Relaxed structures from a DFT study of Br2 adsorbed on bare NiSi(010), in the setting Pnma, whose b is the shortest axis

They can include metastable forms and reference structures, such as a clean host or a free molecule. Learned potentials proposed many of the starting structures, and made any amorphous part.

A slab (Br2Ni40Si40), relaxed in r2SCAN+rVV10 with the first 32 atoms held:
82
Lattice="10.1792 0 0 0 11.0949 0 0 0 24" pbc="T T F"
Si 4.181 0.468 5
Si 9.271 0.468 5
Si 1.636 2.305 5
Si 6.726 2.305 5
Ni 5.048 3.819 5
Ni 10.138 3.819 5
Ni 2.503 4.502 5
Ni 7.593 4.502 5
Si 4.181 6.016 5
Si 9.271 6.016 5
Si 1.636 7.853 5
Si 6.726 7.853 5
Ni 5.048 9.367 5
Ni 10.138 9.367 5
Ni 2.503 10.049 5
Ni 7.593 10.049 5
Ni 2.586 1.046 6.674
Ni 7.676 1.046 6.674
Ni 0.041 1.728 6.674
Ni 5.131 1.728 6.674
Si 3.453 3.242 6.674
Si 8.543 3.242 6.674
Si 0.908 5.079 6.674
Si 5.998 5.079 6.674
Ni 2.586 6.593 6.674
Ni 7.676 6.593 6.674
Ni 0.041 7.276 6.674
Ni 5.131 7.276 6.674
Si 3.453 8.79 6.674
Si 8.543 8.79 6.674
Si 0.908 10.627 6.674
Si 5.998 10.627 6.674
Si 4.177 5.837 8.19
Si 9.267 5.836 8.19
Si 1.633 8.035 8.183
Si 6.722 8.034 8.183
Si 4.179 0.577 8.43
Si 9.269 0.577 8.43
Si 1.615 2.203 8.413
Si 6.704 2.203 8.412
Ni 5.025 3.716 8.383
Ni 10.115 3.716 8.384
Ni 2.467 4.386 8.383
Ni 7.556 4.385 8.382
Ni 5.014 9.475 8.359
Ni 10.104 9.476 8.362
Ni 2.487 10.153 8.364
Ni 7.577 10.153 8.366
Ni 2.582 6.622 9.594
Ni 7.671 6.62 9.594
Ni 0.034 7.264 9.608
Ni 5.123 7.265 9.608
Si 0.882 5.17 9.906
Si 5.971 5.17 9.905
Si 3.416 8.713 9.91
Si 8.504 8.71 9.91
Ni 2.553 1.084 10.194
Ni 7.641 1.083 10.193
Si 3.462 3.28 10.207
Si 8.552 3.28 10.207
Si 0.97 10.543 10.175
Si 6.055 10.543 10.173
Ni 0.012 1.67 10.276
Ni 5.101 1.669 10.276
Ni 7.558 4.95 11.478
Ni 2.469 4.951 11.478
Ni 5.015 8.912 11.507
Ni 10.105 8.913 11.505
Ni 4.979 4.19 11.584
Ni 10.068 4.189 11.584
Si 4.267 6.421 11.57
Si 9.357 6.42 11.571
Si 1.724 7.424 11.578
Si 6.814 7.424 11.578
Ni 2.437 9.653 11.627
Ni 7.523 9.655 11.625
Si 4.136 11.09 11.601
Si 9.224 11.088 11.592
Si 1.586 2.706 11.724
Si 6.675 2.705 11.723
Br 1.987 2.003 13.835
Br 7.074 1.996 13.833

A slab (Br2Ni40Si40), relaxed in r2SCAN+rVV10 with the first 32 atoms held:
82
Lattice="10.1792 0 0 0 11.0949 0 0 0 24" pbc="T T F"
Si 4.181 0.468 5
Si 9.271 0.468 5
Si 1.636 2.305 5
Si 6.726 2.305 5
Ni 5.048 3.819 5
Ni 10.138 3.819 5
Ni 2.503 4.502 5
Ni 7.593 4.502 5
Si 4.181 6.016 5
Si 9.271 6.016 5
Si 1.636 7.853 5
Si 6.726 7.853 5
Ni 5.048 9.367 5
Ni 10.138 9.367 5
Ni 2.503 10.049 5
Ni 7.593 10.049 5
Ni 2.586 1.046 6.674
Ni 7.676 1.046 6.674
Ni 0.041 1.728 6.674
Ni 5.131 1.728 6.674
Si 3.453 3.242 6.674
Si 8.543 3.242 6.674
Si 0.908 5.079 6.674
Si 5.998 5.079 6.674
Ni 2.586 6.593 6.674
Ni 7.676 6.593 6.674
Ni 0.041 7.276 6.674
Ni 5.131 7.276 6.674
Si 3.453 8.79 6.674
Si 8.543 8.79 6.674
Si 0.908 10.627 6.674
Si 5.998 10.627 6.674
Si 4.193 5.834 8.183
Si 9.272 5.876 8.211
Si 1.619 8.029 8.178
Si 6.723 8.023 8.202
Ni 10.096 9.462 8.338
Si 4.164 0.564 8.415
Si 9.275 0.572 8.446
Si 1.605 2.204 8.408
Si 6.708 2.204 8.416
Ni 5.029 3.716 8.385
Ni 10.118 3.736 8.371
Ni 2.47 4.385 8.367
Ni 7.569 4.403 8.367
Ni 5.003 9.47 8.373
Ni 2.481 10.14 8.356
Ni 7.58 10.149 8.4
Ni 2.588 6.608 9.543
Ni 7.674 6.623 9.645
Ni 5.108 7.266 9.624
Ni 0.048 7.277 9.677
Si 0.891 5.16 9.907
Si 5.972 5.173 9.91
Si 8.543 8.719 9.947
Si 3.373 8.719 9.966
Ni 2.542 1.085 10.183
Ni 7.622 1.094 10.231
Si 3.442 3.292 10.188
Si 8.606 3.291 10.175
Si 0.972 10.495 10.167
Si 6.024 10.546 10.174
Ni 0.031 1.65 10.311
Ni 5.066 1.658 10.253
Ni 7.57 4.911 11.492
Ni 2.47 4.981 11.493
Si 1.731 7.325 11.518
Ni 5.017 8.921 11.518
Si 9.224 0.012 11.597
Si 6.668 2.754 11.586
Ni 4.968 4.171 11.578
Ni 10.085 4.186 11.6
Si 4.303 6.405 11.586
Si 9.342 6.399 11.617
Si 6.823 7.46 11.61
Ni 7.523 9.694 11.611
Si 4.068 11.049 11.589
Si 1.616 2.717 11.731
Ni 10.097 8.823 11.653
Ni 2.375 9.592 11.766
Br 0.899 9.909 13.666
Br 2.237 2.236 13.849

A slab (Br2Ni40Si40), relaxed in r2SCAN+rVV10 with the first 32 atoms held:
82
Lattice="10.1792 0 0 0 11.0949 0 0 0 24" pbc="T T F"
Si 4.181 0.468 5
Si 9.271 0.468 5
Si 1.636 2.305 5
Si 6.726 2.305 5
Ni 5.048 3.819 5
Ni 10.138 3.819 5
Ni 2.503 4.502 5
Ni 7.593 4.502 5
Si 4.181 6.016 5
Si 9.271 6.016 5
Si 1.636 7.853 5
Si 6.726 7.853 5
Ni 5.048 9.367 5
Ni 10.138 9.367 5
Ni 2.503 10.049 5
Ni 7.593 10.049 5
Ni 2.586 1.046 6.674
Ni 7.676 1.046 6.674
Ni 0.041 1.728 6.674
Ni 5.131 1.728 6.674
Si 3.453 3.242 6.674
Si 8.543 3.242 6.674
Si 0.908 5.079 6.674
Si 5.998 5.079 6.674
Ni 2.586 6.593 6.674
Ni 7.676 6.593 6.674
Ni 0.041 7.276 6.674
Ni 5.131 7.276 6.674
Si 3.453 8.79 6.674
Si 8.543 8.79 6.674
Si 0.908 10.627 6.674
Si 5.998 10.627 6.674
Si 9.261 0.45 8.304
Si 1.65 2.316 8.342
Si 6.713 2.325 8.323
Ni 5.03 3.811 8.343
Ni 10.132 3.826 8.332
Ni 7.585 4.521 8.316
Si 4.167 6.003 8.337
Si 6.713 7.864 8.328
Ni 10.131 9.354 8.348
Ni 7.579 10.053 8.327
Si 4.168 0.47 8.351
Ni 2.492 4.501 8.357
Si 9.284 6.022 8.35
Si 1.619 7.836 8.351
Ni 5.033 9.372 8.377
Ni 2.495 10.041 8.376
Ni 0.012 1.748 9.931
Ni 7.689 1.076 9.957
Ni 5.139 1.709 10.035
Si 3.463 3.221 10.042
Si 8.535 3.268 9.986
Si 0.889 5.068 10.041
Si 6.032 5.07 10
Ni 2.563 6.585 10.043
Ni 7.671 6.605 9.978
Ni 5.139 7.235 10
Si 3.438 8.716 10.024
Si 8.544 8.776 10.002
Si 0.88 10.697 9.984
Si 6.022 10.668 10.021
Ni 2.589 1.078 10.058
Ni 0.037 7.246 10.087
Ni 5.063 3.793 11.532
Si 4.207 5.847 11.547
Ni 5.019 9.35 11.455
Ni 10.086 9.436 11.498
Ni 2.433 10.044 11.451
Ni 7.59 10.074 11.526
Si 1.563 2.36 11.617
Si 6.814 2.374 11.61
Ni 10.051 3.814 11.571
Ni 2.441 4.458 11.556
Ni 7.558 4.499 11.571
Si 6.767 7.949 11.614
Si 4.178 0.361 11.661
Si 9.298 0.479 11.653
Si 9.235 5.947 11.658
Si 1.606 7.947 11.685
Br 4.288 1.108 13.809
Br 1.858 7.173 13.812

A slab (Br2Ni40Si40), relaxed in rev-vdW-DF2 with the first 32 atoms held:
82
Lattice="10.2708 0 0 0 11.1947 0 0 0 24.216" pbc="T T F"
Si 4.219 0.472 5.045
Si 9.354 0.472 5.045
Si 1.651 2.326 5.045
Si 6.787 2.326 5.045
Ni 5.093 3.853 5.045
Ni 10.229 3.853 5.045
Ni 2.526 4.543 5.045
Ni 7.661 4.543 5.045
Si 4.219 6.07 5.045
Si 9.354 6.07 5.045
Si 1.651 7.924 5.045
Si 6.787 7.924 5.045
Ni 5.093 9.451 5.045
Ni 10.229 9.451 5.045
Ni 2.526 10.139 5.045
Ni 7.661 10.139 5.045
Ni 2.609 1.055 6.734
Ni 7.745 1.055 6.734
Ni 0.041 1.744 6.734
Ni 5.177 1.744 6.734
Si 3.484 3.271 6.734
Si 8.62 3.271 6.734
Si 0.916 5.125 6.734
Si 6.052 5.125 6.734
Ni 2.609 6.652 6.734
Ni 7.745 6.652 6.734
Ni 0.041 7.341 6.734
Ni 5.177 7.341 6.734
Si 3.484 8.869 6.734
Si 8.62 8.869 6.734
Si 0.916 10.723 6.734
Si 6.052 10.723 6.734
Si 4.204 5.906 8.273
Si 9.339 5.905 8.272
Si 1.638 8.091 8.266
Si 6.773 8.091 8.265
Ni 5.06 9.559 8.43
Ni 10.195 9.559 8.43
Ni 2.507 10.236 8.433
Ni 7.642 10.236 8.433
Si 4.203 0.58 8.501
Si 9.338 0.58 8.501
Si 1.612 2.224 8.481
Si 6.747 2.224 8.481
Ni 5.067 3.758 8.453
Ni 10.203 3.758 8.454
Ni 2.49 4.426 8.453
Ni 7.625 4.426 8.452
Ni 2.604 6.687 9.708
Ni 7.739 6.687 9.708
Ni 0.033 7.326 9.719
Ni 5.168 7.326 9.719
Si 0.901 5.21 9.987
Si 6.036 5.21 9.986
Si 3.46 8.802 9.992
Si 8.595 8.801 9.992
Ni 2.572 1.092 10.264
Ni 7.707 1.092 10.264
Si 3.499 3.31 10.286
Si 8.633 3.311 10.286
Si 0.974 10.637 10.255
Si 6.109 10.636 10.255
Ni 0.009 1.685 10.356
Ni 5.145 1.685 10.356
Ni 2.493 4.974 11.586
Ni 7.628 4.975 11.587
Ni 5.06 9.017 11.617
Ni 10.196 9.017 11.616
Si 4.168 0.025 11.712
Si 9.303 0.024 11.711
Ni 5.031 4.21 11.676
Ni 10.166 4.21 11.676
Si 4.317 6.444 11.693
Si 9.452 6.445 11.694
Si 1.749 7.528 11.703
Si 6.883 7.527 11.703
Ni 2.464 9.763 11.717
Ni 7.599 9.762 11.717
Si 1.598 2.713 11.812
Si 6.733 2.712 11.813
Br 2.027 1.969 13.929
Br 7.165 1.966 13.928

A slab (Br2Ni40Si40), relaxed in vdW-DF2 with the first 32 atoms held:
82
Lattice="10.5823 0 0 0 11.5342 0 0 0 24.9504" pbc="T T F"
Si 4.347 0.486 5.198
Si 9.638 0.486 5.198
Si 1.701 2.396 5.198
Si 6.992 2.396 5.198
Ni 5.248 3.97 5.198
Ni 10.54 3.97 5.198
Ni 2.602 4.68 5.198
Ni 7.894 4.68 5.198
Si 4.347 6.254 5.198
Si 9.638 6.254 5.198
Si 1.701 8.164 5.198
Si 6.992 8.164 5.198
Ni 5.248 9.738 5.198
Ni 10.54 9.738 5.198
Ni 2.602 10.447 5.198
Ni 7.894 10.447 5.198
Ni 2.688 1.087 6.938
Ni 7.98 1.087 6.938
Ni 0.043 1.796 6.938
Ni 5.334 1.796 6.938
Si 3.59 3.37 6.938
Si 8.881 3.37 6.938
Si 0.944 5.28 6.938
Si 6.236 5.28 6.938
Ni 2.688 6.854 6.938
Ni 7.98 6.854 6.938
Ni 0.043 7.564 6.938
Ni 5.334 7.564 6.938
Si 3.59 9.138 6.938
Si 8.881 9.138 6.938
Si 0.944 11.048 6.938
Si 6.236 11.048 6.938
Si 4.309 6.205 8.62
Si 9.601 6.205 8.619
Si 1.669 8.223 8.61
Si 6.96 8.223 8.61
Si 4.324 0.497 8.682
Si 9.615 0.497 8.682
Si 1.662 2.385 8.661
Si 6.953 2.385 8.661
Ni 5.255 3.973 8.662
Ni 10.546 3.972 8.662
Ni 2.603 4.62 8.695
Ni 7.894 4.62 8.694
Ni 5.249 9.789 8.664
Ni 10.54 9.79 8.665
Ni 2.609 10.448 8.655
Ni 7.9 10.448 8.655
Si 0.932 5.371 10.333
Si 6.223 5.371 10.333
Ni 2.654 6.914 10.291
Ni 7.945 6.914 10.29
Ni 0.007 7.535 10.29
Ni 5.298 7.536 10.29
Ni 2.659 1.133 10.432
Ni 7.949 1.133 10.432
Si 3.622 3.292 10.427
Si 8.913 3.292 10.427
Si 3.59 9.084 10.35
Si 8.881 9.083 10.35
Si 0.992 11.063 10.421
Si 6.283 11.063 10.42
Ni 0.032 1.725 10.502
Ni 5.324 1.725 10.502
Ni 2.574 4.732 11.803
Ni 7.865 4.732 11.804
Ni 5.199 4.095 11.886
Ni 10.49 4.096 11.886
Ni 5.231 9.675 11.897
Ni 10.522 9.675 11.896
Ni 2.578 10.334 11.936
Ni 7.868 10.333 11.936
Si 4.32 0.257 12.029
Si 9.61 0.256 12.028
Si 1.649 2.603 12.111
Si 6.94 2.603 12.111
Si 4.311 6.237 12.05
Si 9.601 6.238 12.051
Si 1.7 8.19 12.063
Si 6.989 8.188 12.063
Br 1.917 1.823 14.304
Br 7.211 1.82 14.304

A slab (Br2Ni40Si40), relaxed in RPBE with the first 32 atoms held:
82
Lattice="10.3644 0 0 0 11.2968 0 0 0 24.4368" pbc="T T F"
Si 4.257 0.476 5.091
Si 9.44 0.476 5.091
Si 1.666 2.347 5.091
Si 6.848 2.347 5.091
Ni 5.14 3.889 5.091
Ni 10.322 3.889 5.091
Ni 2.549 4.584 5.091
Ni 7.731 4.584 5.091
Si 4.257 6.125 5.091
Si 9.44 6.125 5.091
Si 1.666 7.996 5.091
Si 6.848 7.996 5.091
Ni 5.14 9.537 5.091
Ni 10.322 9.537 5.091
Ni 2.549 10.232 5.091
Ni 7.731 10.232 5.091
Ni 2.633 1.065 6.795
Ni 7.816 1.065 6.795
Ni 0.042 1.759 6.795
Ni 5.224 1.759 6.795
Si 3.516 3.301 6.795
Si 8.699 3.301 6.795
Si 0.924 5.171 6.795
Si 6.107 5.171 6.795
Ni 2.633 6.713 6.795
Ni 7.816 6.713 6.795
Ni 0.042 7.408 6.795
Ni 5.224 7.408 6.795
Si 3.516 8.95 6.795
Si 8.699 8.95 6.795
Si 0.924 10.82 6.795
Si 6.107 10.82 6.795
Si 4.248 5.918 8.318
Si 9.431 5.918 8.318
Si 1.659 8.202 8.313
Si 6.841 8.202 8.313
Ni 5.112 3.767 8.54
Ni 10.294 3.767 8.541
Ni 2.505 4.447 8.534
Ni 7.687 4.447 8.534
Ni 5.101 9.666 8.516
Ni 10.283 9.667 8.517
Ni 2.529 10.353 8.523
Ni 7.711 10.353 8.523
Si 4.251 0.606 8.589
Si 9.433 0.606 8.589
Si 1.642 2.227 8.571
Si 6.824 2.227 8.571
Ni 2.622 6.742 9.726
Ni 7.804 6.742 9.726
Ni 0.029 7.389 9.735
Ni 5.211 7.39 9.735
Si 0.896 5.265 10.065
Si 6.079 5.265 10.064
Si 3.475 8.861 10.068
Si 8.657 8.86 10.068
Ni 2.592 1.113 10.403
Ni 7.774 1.113 10.404
Si 3.522 3.348 10.404
Si 8.704 3.349 10.404
Si 0.993 10.73 10.368
Si 6.175 10.73 10.367
Ni 0.008 1.702 10.476
Ni 5.191 1.702 10.476
Ni 2.509 5.071 11.685
Ni 7.691 5.071 11.685
Si 4.355 6.552 11.75
Ni 5.107 9.049 11.698
Ni 10.289 9.048 11.697
Ni 5.072 4.29 11.788
Ni 10.253 4.29 11.788
Si 9.537 6.553 11.751
Si 1.762 7.54 11.764
Si 6.943 7.538 11.763
Ni 2.481 9.798 11.835
Ni 7.663 9.796 11.835
Si 4.201 11.263 11.763
Si 9.382 11.262 11.762
Si 1.61 2.778 11.94
Si 6.792 2.778 11.941
Br 1.98 2.139 14.115
Br 7.164 2.136 14.114
